Relaxed crystal structures

Zn2GaPN4 (Pc), relaxed in r2SCAN:
{"group": "Pn", "cell": {"a": 6.275, "b": 5.329, "c": 5.09, "beta": 90.14}, "sites": [["Ga", "2a", 0.25, 0.3241, 0.995], ["Zn", "2a", 0.7535, 0.3252, 0.9959], ["Zn", "2a", 0.502, 0.8438, 0.9941], ["P", "2a", 0.0014, 0.8227, -0.0044], ["N", "2a", 0.2178, 0.6717, 0.8927], ["N", "2a", 0.7849, 0.6869, 0.8745], ["N", "2a", 0.0101, 0.1173, 0.8927], ["N", "2a", 0.4934, 0.1876, 0.8195]]}

Zn2GaPN4 (Pmn21), relaxed in r2SCAN:
{"group": "Pmn2_1", "cell": {"a": 6.074, "b": 5.483, "c": 5.099}, "sites": [["Zn", "4b", 0.2478, 0.3323, 0.985], ["Ga", "2a", 0.5, 0.8523, -0.016], ["P", "2a", 0, 0.832, -0.0151], ["N", "4b", 0.2249, 0.6857, 0.8818], ["N", "2a", 0, 0.1115, 0.8637], ["N", "2a", 0.5, 0.1623, 0.8077]]}

MgGaAlON2 (Cmc21), relaxed in r2SCAN:
{"group": "Cmc2_1", "cell": {"a": 3.183, "b": 16.49, "c": 5.162}, "sites": [["Mg", "4a", 0, 0.0569, 0], ["O", "4a", 0, 0.0635, 0.3964], ["Al", "4a", 0, 0.6156, 0.5078], ["N", "4a", 0, 0.6121, 0.8588], ["Ga", "4a", 0, 0.7208, -0.0137], ["N", "4a", 0, 0.7191, 0.3679]]}

BeGaAl2GeN5 (Cmc21), relaxed in r2SCAN:
{"group": "Cmc2_1", "cell": {"a": 3.069, "b": 26.54, "c": 4.972}, "sites": [["Be", "4a", 0, 0.0318, 0.01], ["N", "4a", 0, 0.0304, 0.3803], ["Ge", "4a", 0, 0.5602, 0.5237], ["N", "4a", 0, 0.561, 0.8978], ["Al", "4a", 0, 0.6274, 0.0164], ["N", "4a", 0, 0.6288, 0.3997], ["Al", "4a", 0, 0.1631, 0.5227], ["N", "4a", 0, 0.1625, 0.8999], ["Ga", "4a", 0, 0.2317, 1.0217], ["N", "4a", 0, 0.2301, 0.4088]]}

Be2GaPN4 (Pnma), relaxed in r2SCAN:
{"group": "Pnma", "cell": {"a": 9.939, "b": 5.844, "c": 4.782}, "sites": [["Be", "8d", 0.0868, 1.0003, 0.8354], ["Ga", "4c", 0.1668, 0.25, 0.3369], ["P", "4c", 0.16, 0.75, 0.3367], ["N", "8d", 0.0855, 0.9747, 0.2043], ["N", "4c", 0.3223, 0.75, 0.2427], ["N", "4c", 0.349, 0.25, 0.1831]]}
